Relaxed structures from a DFT study of O at the Σ7 (321)[-111] symmetric tilt grain boundary in bcc Mo

They can include metastable forms and reference structures, such as a clean host or a free molecule. Learned potentials proposed many of the starting structures, and made any amorphous part.

A periodic cell (Mo150O), relaxed in r2SCAN with the first 20 atoms held:
151
Lattice="7.2764 6.8065 0 -6.3669 6.8065 0 0 0 25.7458" pbc="T T T"
Mo -0.894 1.156 0.536
Mo -4.533 7.961 0.536
Mo -1.804 7.962 0.536
Mo 0.925 7.962 0.536
Mo 3.654 7.962 0.536
Mo -1.869 3.673 0.943
Mo 0.859 3.672 0.943
Mo 3.588 3.673 0.943
Mo -0.05 10.479 0.943
Mo 2.678 10.479 0.943
Mo 0.036 1.312 23.963
Mo -3.602 8.119 23.963
Mo -0.873 8.119 23.963
Mo 1.855 8.119 23.963
Mo 4.584 8.119 23.963
Mo -2.767 5.698 24.999
Mo -0.039 5.698 24.999
Mo 2.69 5.698 24.999
Mo 5.419 5.698 24.999
Mo 1.78 12.504 24.999
Mo -5.475 5.986 2.035
Mo -2.746 5.987 2.035
Mo -0.018 5.987 2.035
Mo 2.711 5.986 2.035
Mo 5.44 5.986 2.034
Mo -0.022 1.666 2.892
Mo -3.659 8.471 2.89
Mo -0.931 8.471 2.891
Mo 1.797 8.471 2.892
Mo 4.525 8.472 2.892
Mo -3.653 4.05 3.623
Mo -0.925 4.05 3.624
Mo 1.804 4.05 3.623
Mo -1.834 10.856 3.623
Mo 0.895 10.857 3.624
Mo -4.581 6.475 4.524
Mo -1.853 6.475 4.525
Mo 0.875 6.476 4.525
Mo 3.603 6.477 4.525
Mo 6.331 6.475 4.525
Mo -1.857 2.107 5.358
Mo 0.874 2.106 5.354
Mo -2.764 8.911 5.356
Mo -0.031 8.911 5.355
Mo 2.693 8.913 5.36
Mo -2.754 4.518 6.178
Mo -0.026 4.519 6.176
Mo 2.703 4.521 6.174
Mo -0.937 11.324 6.173
Mo 1.793 11.324 6.175
Mo -0.036 0.149 7.021
Mo -3.669 6.949 7.027
Mo -0.938 6.955 7.03
Mo 1.79 6.956 7.034
Mo 4.513 6.958 7.033
Mo -0.945 2.576 7.891
Mo 1.788 2.574 7.889
Mo -1.843 9.37 7.876
Mo 0.877 9.375 7.896
Mo 3.605 9.376 7.899
Mo -4.581 4.973 8.683
Mo -1.846 4.982 8.692
Mo 0.878 4.991 8.684
Mo 3.611 4.99 8.684
Mo -0.035 11.779 8.679
Mo -5.508 7.41 9.499
Mo -2.748 7.417 9.532
Mo -0.02 7.436 9.543
Mo 5.422 7.434 9.546
Mo 2.701 7.435 9.553
Mo 2.717 3.01 10.369
Mo -2.746 3.016 10.482
Mo -0.031 3.025 10.474
Mo -0.942 9.819 10.47
Mo 1.793 9.821 10.503
Mo -3.692 5.398 11.099
Mo -0.955 5.429 11.106
Mo 1.768 5.412 11.097
Mo 4.487 5.41 11.104
Mo 0.831 12.203 11.09
Mo -4.628 7.75 11.928
Mo -0.924 1.088 12.083
Mo -1.764 7.896 12.079
Mo 0.908 7.895 12.104
Mo 3.643 7.896 12.098
O 2.276 2.226 13.314
Mo -0.025 5.739 13.445
Mo 2.718 5.741 13.436
Mo 5.433 5.729 13.426
Mo -2.748 5.773 13.423
Mo 1.776 12.495 13.417
Mo -1.845 3.222 13.77
Mo 0.075 9.995 13.77
Mo 2.76 10.005 13.778
Mo 0.759 3.339 13.947
Mo -2.534 10.095 13.996
Mo -4.487 7.693 14.914
Mo 0.95 7.686 14.938
Mo 3.656 7.681 14.926
Mo 6.385 7.678 14.91
Mo -1.738 7.668 14.965
Mo -3.624 5.187 15.772
Mo -0.915 5.201 15.809
Mo 1.838 5.185 15.803
Mo 4.582 5.191 15.81
Mo 0.935 11.995 15.783
Mo 0 2.794 16.502
Mo 1.833 9.606 16.514
Mo 4.557 9.594 16.511
Mo 2.756 2.794 16.582
Mo -0.874 9.599 16.559
Mo -5.43 7.159 17.421
Mo -2.708 7.161 17.435
Mo 0.033 7.158 17.442
Mo 2.76 7.158 17.427
Mo 5.487 7.168 17.422
Mo -1.802 4.707 18.265
Mo 0.929 4.711 18.267
Mo 3.668 4.715 18.274
Mo 0.034 11.52 18.267
Mo 2.755 11.514 18.255
Mo -0.901 2.283 19.081
Mo 1.826 2.288 19.082
Mo -1.799 9.09 19.091
Mo 0.931 9.092 19.084
Mo 3.649 9.09 19.075
Mo -3.624 6.64 19.936
Mo -0.894 6.641 19.939
Mo 1.838 6.64 19.94
Mo 4.566 6.642 19.936
Mo 0.929 13.45 19.931
Mo -2.712 4.205 20.802
Mo 0.015 4.204 20.805
Mo 2.747 4.203 20.807
Mo -0.889 11.011 20.803
Mo 1.839 11.012 20.802
Mo 0.916 1.791 21.582
Mo -2.721 8.597 21.584
Mo 0.01 8.597 21.584
Mo 2.738 8.599 21.582
Mo 5.465 8.598 21.577
Mo -4.544 6.119 22.439
Mo -1.816 6.118 22.441
Mo 0.913 6.118 22.442
Mo 3.643 6.118 22.442
Mo 6.371 6.117 22.441
Mo -0.917 3.735 23.411
Mo 1.814 3.735 23.412
Mo -1.825 10.541 23.415
Mo 0.904 10.542 23.412
Mo 3.632 10.541 23.411

A periodic cell (Mo150O), relaxed in r2SCAN with the first 20 atoms held:
151
Lattice="7.2764 6.8065 0 -6.3669 6.8065 0 0 0 25.7458" pbc="T T T"
Mo -0.894 1.156 0.536
Mo -4.533 7.961 0.536
Mo -1.804 7.962 0.536
Mo 0.925 7.962 0.536
Mo 3.654 7.962 0.536
Mo -1.869 3.673 0.943
Mo 0.859 3.672 0.943
Mo 3.588 3.673 0.943
Mo -0.05 10.479 0.943
Mo 2.678 10.479 0.943
Mo 0.036 1.312 23.963
Mo -3.602 8.119 23.963
Mo -0.873 8.119 23.963
Mo 1.855 8.119 23.963
Mo 4.584 8.119 23.963
Mo -2.767 5.698 24.999
Mo -0.039 5.698 24.999
Mo 2.69 5.698 24.999
Mo 5.419 5.698 24.999
Mo 1.78 12.504 24.999
Mo -5.476 6.008 2.038
Mo -2.747 6.009 2.039
Mo -0.019 6.011 2.039
Mo 2.712 6.01 2.037
Mo 5.44 6.009 2.037
Mo -0.024 1.704 2.89
Mo -3.664 8.511 2.888
Mo -0.934 8.513 2.888
Mo 1.796 8.513 2.889
Mo 4.525 8.511 2.891
Mo -3.654 4.093 3.628
Mo -0.924 4.093 3.625
Mo 1.804 4.091 3.623
Mo -1.833 10.899 3.626
Mo 0.896 10.899 3.628
Mo -4.585 6.533 4.526
Mo -1.856 6.533 4.525
Mo 0.875 6.534 4.521
Mo 3.603 6.533 4.523
Mo 6.333 6.531 4.525
Mo -1.856 2.17 5.361
Mo 0.872 2.17 5.36
Mo -2.764 8.979 5.357
Mo -0.034 8.979 5.359
Mo 2.695 8.98 5.361
Mo -2.754 4.592 6.174
Mo -0.027 4.59 6.165
Mo 2.705 4.595 6.17
Mo -0.935 11.403 6.173
Mo 1.793 11.398 6.18
Mo -0.031 0.233 7.037
Mo -3.67 7.039 7.032
Mo -0.941 7.044 7.025
Mo 1.788 7.045 7.025
Mo 4.523 7.043 7.032
Mo -0.944 2.665 7.913
Mo 1.795 2.661 7.888
Mo -1.847 9.471 7.893
Mo 0.873 9.477 7.902
Mo 3.605 9.468 7.913
Mo 0.876 5.083 8.647
Mo -4.576 5.071 8.678
Mo -1.854 5.077 8.664
Mo 3.612 5.084 8.669
Mo -0.025 11.879 8.683
Mo -5.483 7.544 9.546
Mo -2.752 7.547 9.54
Mo -0.024 7.562 9.539
Mo 2.714 7.579 9.524
Mo 5.433 7.544 9.554
Mo 2.743 3.09 10.426
Mo -2.732 3.121 10.544
Mo -0.015 3.106 10.46
Mo -0.92 9.924 10.523
Mo 1.808 9.929 10.54
Mo -1.024 5.566 11.027
Mo 1.749 5.59 10.982
Mo -3.707 5.543 11.065
Mo 4.481 5.545 11.059
Mo 0.856 12.342 11.073
Mo -0.874 1.139 12.123
Mo -4.526 7.914 12.117
Mo 0.942 7.943 12.126
Mo 3.662 7.916 12.125
Mo -1.811 7.958 12.141
O 1.316 4.385 12.547
Mo -2.735 5.61 13.392
Mo 2.771 5.572 13.435
Mo 5.431 5.63 13.397
Mo -0.044 5.675 13.391
Mo 1.801 12.425 13.397
Mo 0.059 9.911 13.84
Mo 2.771 9.911 13.836
Mo -1.793 3.104 13.878
Mo -2.598 9.864 13.926
Mo 0.933 3.052 14.01
Mo -4.532 7.558 14.935
Mo -1.796 7.581 14.944
Mo 0.936 7.566 14.911
Mo 3.658 7.582 14.923
Mo 6.385 7.569 14.937
Mo -3.614 5.09 15.773
Mo -0.892 5.092 15.78
Mo 1.837 5.107 15.813
Mo 4.57 5.092 15.781
Mo 0.931 11.895 15.774
Mo -0.89 9.505 16.542
Mo 1.825 9.514 16.529
Mo 4.551 9.509 16.529
Mo 0.007 2.691 16.557
Mo 2.743 2.697 16.556
Mo -5.432 7.068 17.43
Mo -2.704 7.069 17.431
Mo 0.024 7.076 17.429
Mo 2.755 7.078 17.427
Mo 5.481 7.071 17.426
Mo -1.802 4.637 18.264
Mo 0.927 4.636 18.273
Mo 3.663 4.635 18.264
Mo 0.024 11.443 18.262
Mo 2.749 11.439 18.257
Mo -0.901 2.219 19.079
Mo 1.834 2.218 19.086
Mo -1.803 9.027 19.084
Mo 0.925 9.024 19.078
Mo 3.65 9.026 19.077
Mo -3.622 6.587 19.938
Mo -0.894 6.586 19.936
Mo 1.836 6.586 19.937
Mo 4.562 6.585 19.935
Mo 0.924 13.39 19.935
Mo -2.715 4.161 20.804
Mo 0.016 4.161 20.805
Mo 2.746 4.159 20.807
Mo -0.892 10.966 20.804
Mo 1.835 10.967 20.803
Mo 0.917 1.752 21.581
Mo -2.72 8.558 21.582
Mo 0.009 8.558 21.581
Mo 2.737 8.559 21.579
Mo 5.465 8.559 21.578
Mo -4.547 6.093 22.445
Mo -1.818 6.094 22.446
Mo 0.911 6.093 22.445
Mo 3.641 6.093 22.445
Mo 6.369 6.093 22.444
Mo -0.915 3.722 23.417
Mo 1.814 3.721 23.416
Mo -1.823 10.528 23.418
Mo 0.904 10.527 23.415
Mo 3.634 10.527 23.414

A periodic cell (Mo150O), relaxed in r2SCAN with the first 20 atoms held:
151
Lattice="7.2764 6.8065 0 -6.3669 6.8065 0 0 0 25.7458" pbc="T T T"
Mo -0.894 1.156 0.536
Mo -4.533 7.961 0.536
Mo -1.804 7.962 0.536
Mo 0.925 7.962 0.536
Mo 3.654 7.962 0.536
Mo -1.869 3.673 0.943
Mo 0.859 3.672 0.943
Mo 3.588 3.673 0.943
Mo -0.05 10.479 0.943
Mo 2.678 10.479 0.943
Mo 0.036 1.312 23.963
Mo -3.602 8.119 23.963
Mo -0.873 8.119 23.963
Mo 1.855 8.119 23.963
Mo 4.584 8.119 23.963
Mo -2.767 5.698 24.999
Mo -0.039 5.698 24.999
Mo 2.69 5.698 24.999
Mo 5.419 5.698 24.999
Mo 1.78 12.504 24.999
Mo -5.464 5.997 2.036
Mo -2.737 5.997 2.037
Mo -0.007 5.997 2.036
Mo 2.722 5.998 2.036
Mo 5.45 5.998 2.037
Mo -0.01 1.685 2.89
Mo -3.65 8.492 2.889
Mo -0.921 8.491 2.891
Mo 1.808 8.492 2.89
Mo 4.536 8.492 2.89
Mo -3.638 4.071 3.627
Mo -0.91 4.071 3.628
Mo 1.82 4.071 3.627
Mo -1.819 10.877 3.626
Mo 0.91 10.877 3.627
Mo -4.562 6.504 4.526
Mo -1.835 6.505 4.527
Mo 0.892 6.505 4.525
Mo 3.621 6.505 4.525
Mo 6.35 6.505 4.524
Mo -1.831 2.14 5.358
Mo 0.897 2.138 5.36
Mo -2.742 8.945 5.36
Mo -0.014 8.946 5.359
Mo 2.713 8.947 5.359
Mo -2.731 4.556 6.181
Mo -0.001 4.559 6.178
Mo 2.725 4.557 6.173
Mo -0.912 11.363 6.173
Mo 1.816 11.365 6.174
Mo -0.003 0.19 7.029
Mo -3.64 6.997 7.033
Mo -0.913 6.999 7.034
Mo 1.812 7.001 7.031
Mo 4.542 7.001 7.029
Mo -0.907 2.621 7.903
Mo 1.816 2.616 7.899
Mo -1.823 9.425 7.895
Mo 0.903 9.425 7.898
Mo 3.637 9.433 7.89
Mo -4.543 5.032 8.684
Mo -1.806 5.034 8.689
Mo 0.91 5.033 8.681
Mo 3.649 5.026 8.669
Mo 0.006 11.835 8.677
Mo -5.454 7.477 9.532
Mo -2.713 7.486 9.541
Mo 2.733 7.498 9.538
Mo 5.461 7.49 9.529
Mo -0.003 7.499 9.55
Mo -2.7 3.083 10.475
Mo 0.034 3.077 10.5
Mo 2.742 3.062 10.471
Mo -0.901 9.88 10.501
Mo 1.832 9.878 10.483
Mo 1.83 5.543 11.036
Mo -3.642 5.465 11.088
Mo -0.904 5.487 11.111
Mo 4.524 5.473 11.063
Mo 0.888 12.264 11.078
Mo -0.905 1.067 12.028
Mo -4.475 7.849 12.065
Mo -1.743 7.939 12.144
Mo 0.957 7.935 12.117
Mo 3.719 8.013 12.097
Mo 0.029 5.625 13.431
Mo -2.726 5.683 13.426
Mo 5.436 5.708 13.411
Mo 2.842 5.942 13.363
Mo 1.785 12.496 13.418
Mo 0.749 2.707 13.607
Mo -2.643 9.894 13.717
Mo -1.859 3.162 13.827
Mo 0.01 9.963 13.815
Mo 2.759 10.002 13.82
O 1.723 4.384 13.883
Mo -4.525 7.594 14.947
Mo -1.799 7.635 14.918
Mo 0.897 7.658 14.916
Mo 6.348 7.615 14.958
Mo 3.646 7.669 14.966
Mo -3.638 5.138 15.788
Mo -0.941 5.144 15.824
Mo 4.543 5.133 15.782
Mo 1.807 5.151 15.815
Mo 0.908 11.937 15.785
Mo 2.715 2.726 16.547
Mo -0.015 2.75 16.547
Mo -0.928 9.559 16.524
Mo 1.806 9.562 16.531
Mo 4.537 9.562 16.537
Mo -5.462 7.103 17.439
Mo -2.722 7.117 17.438
Mo 0.008 7.118 17.428
Mo 2.725 7.115 17.442
Mo 5.455 7.106 17.441
Mo -1.82 4.676 18.271
Mo 0.91 4.669 18.271
Mo 3.635 4.672 18.258
Mo -0.003 11.475 18.259
Mo 2.728 11.479 18.265
Mo 1.814 2.249 19.082
Mo -0.915 2.253 19.078
Mo -1.825 9.059 19.075
Mo 0.904 9.057 19.075
Mo 3.634 9.059 19.081
Mo -3.638 6.613 19.939
Mo -0.907 6.613 19.94
Mo 1.818 6.611 19.938
Mo 4.547 6.611 19.937
Mo 0.909 13.417 19.938
Mo -2.726 4.18 20.806
Mo 0.001 4.178 20.811
Mo 2.731 4.18 20.805
Mo -0.908 10.987 20.802
Mo 1.819 10.988 20.803
Mo 0.904 1.769 21.582
Mo -2.732 8.577 21.581
Mo -0.003 8.577 21.58
Mo 2.725 8.577 21.58
Mo 5.452 8.574 21.584
Mo -4.554 6.104 22.445
Mo -1.826 6.104 22.445
Mo 0.903 6.106 22.445
Mo 3.632 6.103 22.443
Mo 6.361 6.103 22.444
Mo -0.92 3.727 23.414
Mo 1.809 3.727 23.416
Mo -1.829 10.533 23.414
Mo 0.898 10.533 23.414
Mo 3.626 10.532 23.412

A periodic cell (Mo150O), relaxed in r2SCAN with the first 20 atoms held:
151
Lattice="7.2764 6.8065 0 -6.3669 6.8065 0 0 0 25.7458" pbc="T T T"
Mo -0.894 1.156 0.536
Mo -4.533 7.961 0.536
Mo -1.804 7.962 0.536
Mo 0.925 7.962 0.536
Mo 3.654 7.962 0.536
Mo -1.869 3.673 0.943
Mo 0.859 3.672 0.943
Mo 3.588 3.673 0.943
Mo -0.05 10.479 0.943
Mo 2.678 10.479 0.943
Mo 0.036 1.312 23.963
Mo -3.602 8.119 23.963
Mo -0.873 8.119 23.963
Mo 1.855 8.119 23.963
Mo 4.584 8.119 23.963
Mo -2.767 5.698 24.999
Mo -0.039 5.698 24.999
Mo 2.69 5.698 24.999
Mo 5.419 5.698 24.999
Mo 1.78 12.504 24.999
Mo -5.472 6.015 2.04
Mo -2.745 6.013 2.041
Mo -0.015 6.012 2.04
Mo 2.715 6.013 2.041
Mo 5.443 6.015 2.04
Mo -0.019 1.71 2.892
Mo -3.664 8.519 2.889
Mo -0.93 8.518 2.887
Mo 1.811 8.518 2.882
Mo 4.531 8.52 2.892
Mo -3.646 4.102 3.632
Mo -0.92 4.099 3.634
Mo 1.809 4.099 3.63
Mo -1.825 10.908 3.628
Mo 0.906 10.912 3.629
Mo -4.576 6.547 4.536
Mo -1.846 6.544 4.529
Mo 0.883 6.541 4.529
Mo 3.612 6.544 4.53
Mo 6.342 6.554 4.531
Mo 0.004 8.987 5.326
Mo -1.847 2.185 5.374
Mo 0.875 2.19 5.377
Mo -2.759 8.993 5.361
Mo 2.711 8.993 5.367
Mo -2.746 4.609 6.189
Mo -0.021 4.603 6.184
Mo 2.711 4.611 6.176
Mo -0.919 11.429 6.175
Mo 1.806 11.424 6.182
Mo -3.663 7.062 7.048
Mo -0.932 7.054 7.033
Mo 1.797 7.059 7.036
Mo -0.024 0.26 7.055
Mo 4.522 7.055 7.051
Mo -1.735 9.469 7.765
Mo -0.937 2.684 7.926
Mo 1.756 2.697 7.938
Mo 0.903 9.496 7.9
Mo 3.611 9.494 7.921
Mo -4.569 5.107 8.692
Mo -1.859 5.102 8.691
Mo 0.837 5.122 8.676
Mo 3.583 5.091 8.709
Mo -0.016 11.904 8.687
O -3.036 9.769 9.312
Mo -0.039 7.6 9.544
Mo 2.709 7.585 9.545
Mo -5.509 7.586 9.614
Mo -2.779 7.609 9.586
Mo 5.428 7.573 9.57
Mo -2.734 3.137 10.547
Mo -0.026 3.151 10.628
Mo -0.855 9.941 10.579
Mo 1.794 9.951 10.565
Mo 1.706 5.633 11.048
Mo -3.702 5.561 11.064
Mo -0.999 5.59 11.065
Mo 4.499 5.587 11.075
Mo 0.841 12.358 11.078
Mo 2.655 3.278 11.216
Mo 3.635 7.937 12.143
Mo -0.937 1.121 12.17
Mo -4.589 7.877 12.217
Mo -1.771 7.92 12.175
Mo 0.926 7.953 12.153
Mo 2.699 5.53 13.356
Mo -2.76 5.586 13.394
Mo -0.032 5.567 13.379
Mo 5.425 5.581 13.396
Mo 1.788 12.404 13.401
Mo -1.802 3.094 13.867
Mo 0.901 3.086 13.922
Mo -2.731 9.892 13.909
Mo 0.021 9.902 13.885
Mo 2.749 9.907 13.874
Mo -1.82 7.539 14.939
Mo 0.907 7.544 14.913
Mo 6.362 7.545 14.938
Mo 3.63 7.553 14.914
Mo -4.547 7.55 14.962
Mo -3.642 5.072 15.778
Mo -0.914 5.074 15.776
Mo 1.816 5.075 15.769
Mo 4.541 5.075 15.776
Mo 0.906 11.877 15.781
Mo -0.015 2.682 16.536
Mo 2.725 2.68 16.547
Mo -0.91 9.483 16.536
Mo 1.812 9.485 16.527
Mo 4.536 9.485 16.523
Mo -5.448 7.057 17.431
Mo -2.715 7.055 17.43
Mo 0.013 7.056 17.419
Mo 2.739 7.057 17.414
Mo 5.464 7.056 17.42
Mo -1.81 4.621 18.258
Mo 0.918 4.621 18.258
Mo 3.647 4.621 18.257
Mo 0.01 11.425 18.258
Mo 2.74 11.425 18.258
Mo -0.911 2.205 19.075
Mo 1.821 2.207 19.079
Mo -1.815 9.011 19.08
Mo 0.913 9.01 19.075
Mo 3.639 9.01 19.073
Mo -3.632 6.572 19.934
Mo -0.902 6.571 19.933
Mo 1.825 6.573 19.929
Mo 4.552 6.573 19.931
Mo 0.914 13.378 19.933
Mo -2.721 4.151 20.803
Mo 0.008 4.151 20.801
Mo 2.737 4.151 20.803
Mo -0.902 10.957 20.801
Mo 1.828 10.957 20.802
Mo 0.91 1.744 21.578
Mo -2.726 8.55 21.578
Mo 0.003 8.55 21.578
Mo 2.731 8.55 21.578
Mo 5.459 8.55 21.577
Mo -4.551 6.087 22.444
Mo -1.822 6.087 22.444
Mo 0.906 6.088 22.444
Mo 3.634 6.089 22.443
Mo 6.364 6.087 22.443
Mo -0.918 3.718 23.414
Mo 1.811 3.719 23.414
Mo -1.827 10.525 23.415
Mo 0.901 10.524 23.414
Mo 3.63 10.525 23.413

A periodic cell (Mo149O), relaxed in r2SCAN with the first 20 atoms held:
150
Lattice="7.2764 6.8065 0 -6.3669 6.8065 0 0 0 25.7458" pbc="T T T"
Mo -0.894 1.156 0.536
Mo -4.533 7.961 0.536
Mo -1.804 7.962 0.536
Mo 0.925 7.962 0.536
Mo 3.654 7.962 0.536
Mo -1.869 3.673 0.943
Mo 0.859 3.672 0.943
Mo 3.588 3.673 0.943
Mo -0.05 10.479 0.943
Mo 2.678 10.479 0.943
Mo 0.036 1.312 23.963
Mo -3.602 8.119 23.963
Mo -0.873 8.119 23.963
Mo 1.855 8.119 23.963
Mo 4.584 8.119 23.963
Mo -2.767 5.698 24.999
Mo -0.039 5.698 24.999
Mo 2.69 5.698 24.999
Mo 5.419 5.698 24.999
Mo 1.78 12.504 24.999
Mo -2.746 5.996 2.048
Mo -5.477 5.997 2.053
Mo -0.019 5.996 2.054
Mo 2.709 5.996 2.053
Mo 5.437 5.996 2.053
Mo -0.024 1.685 2.908
Mo -3.661 8.49 2.909
Mo -0.931 8.489 2.907
Mo 1.799 8.488 2.908
Mo 4.526 8.489 2.908
Mo -3.649 4.07 3.649
Mo -0.919 4.068 3.65
Mo 1.809 4.07 3.653
Mo -1.833 10.875 3.651
Mo 0.896 10.874 3.651
Mo -4.581 6.503 4.551
Mo -1.851 6.504 4.556
Mo 0.878 6.501 4.556
Mo 3.606 6.502 4.559
Mo 6.332 6.501 4.555
Mo -1.852 2.137 5.392
Mo 0.877 2.138 5.393
Mo -2.76 8.943 5.392
Mo -0.031 8.941 5.39
Mo 2.697 8.938 5.392
Mo -2.749 4.55 6.211
Mo -0.019 4.556 6.219
Mo 2.703 4.555 6.223
Mo -0.938 11.361 6.22
Mo 1.795 11.357 6.206
Mo -0.029 0.192 7.069
Mo -3.668 6.992 7.065
Mo -0.93 6.986 7.071
Mo 1.797 6.988 7.084
Mo 4.521 6.994 7.079
Mo -0.935 2.622 7.948
Mo 1.788 2.624 7.949
Mo -1.849 9.416 7.942
Mo 0.887 9.415 7.934
Mo 3.609 9.417 7.941
Mo -4.569 5.028 8.718
Mo -1.832 5.027 8.729
Mo -0.027 11.835 8.729
Mo 0.909 5.023 8.783
Mo 3.594 5.033 8.767
Mo -5.474 7.496 9.581
Mo -2.745 7.486 9.567
Mo 0.001 7.462 9.599
Mo 2.712 7.47 9.619
Mo 5.443 7.503 9.593
Mo -0.944 9.883 10.498
Mo 1.815 9.874 10.524
Mo -2.739 3.065 10.561
Mo -0.011 3.1 10.578
Mo 2.697 3.088 10.581
Mo -3.692 5.475 11.11
Mo -0.957 5.495 11.114
Mo 0.849 12.263 11.121
Mo 4.508 5.45 11.153
Mo 1.884 5.458 11.403
Mo -0.891 1.114 12.121
Mo -4.543 7.888 12.096
Mo -1.828 7.934 12.14
Mo 0.821 8.022 12.067
Mo 3.684 7.869 12.174
O 1.999 6.747 13.163
Mo 0.076 5.632 13.418
Mo -2.723 5.685 13.416
Mo 5.378 5.728 13.434
Mo 1.788 12.516 13.418
Mo -2.7 10.075 13.61
Mo -1.772 3.182 13.774
Mo 0.966 3.183 13.759
Mo 0.035 10.009 13.794
Mo 2.765 10.012 13.777
Mo -1.784 7.647 14.886
Mo 3.681 7.617 14.863
Mo -4.506 7.664 14.889
Mo 0.956 7.654 14.891
Mo 6.403 7.658 14.912
Mo -3.609 5.145 15.748
Mo -0.874 5.134 15.747
Mo 1.878 5.105 15.689
Mo 4.543 5.149 15.735
Mo 0.924 11.957 15.755
Mo 0.01 2.753 16.485
Mo 2.746 2.767 16.459
Mo 4.552 9.55 16.478
Mo -0.889 9.555 16.467
Mo 1.842 9.556 16.479
Mo -5.417 7.125 17.392
Mo -2.69 7.125 17.384
Mo 0.043 7.12 17.373
Mo 2.755 7.11 17.374
Mo 5.485 7.128 17.389
Mo -1.787 4.681 18.225
Mo 0.951 4.674 18.205
Mo 3.671 4.676 18.216
Mo 0.027 11.484 18.217
Mo 2.76 11.483 18.224
Mo -0.891 2.26 19.041
Mo 1.841 2.258 19.041
Mo -1.797 9.06 19.039
Mo 0.927 9.058 19.041
Mo 3.654 9.059 19.04
Mo -3.616 6.618 19.907
Mo -0.884 6.608 19.902
Mo 1.843 6.616 19.896
Mo 4.568 6.617 19.902
Mo 0.93 13.425 19.905
Mo -2.707 4.184 20.773
Mo 0.023 4.185 20.776
Mo 2.75 4.185 20.769
Mo -0.888 10.991 20.773
Mo 1.839 10.991 20.773
Mo 0.919 1.774 21.561
Mo -2.716 8.579 21.558
Mo 0.012 8.577 21.559
Mo 2.738 8.578 21.56
Mo 5.468 8.579 21.562
Mo -4.542 6.109 22.426
Mo -1.814 6.108 22.425
Mo 0.915 6.107 22.424
Mo 3.642 6.108 22.422
Mo 6.372 6.109 22.424
Mo -0.913 3.729 23.392
Mo 1.815 3.73 23.394
Mo -1.825 10.537 23.391
Mo 0.904 10.537 23.394
Mo 3.632 10.535 23.393
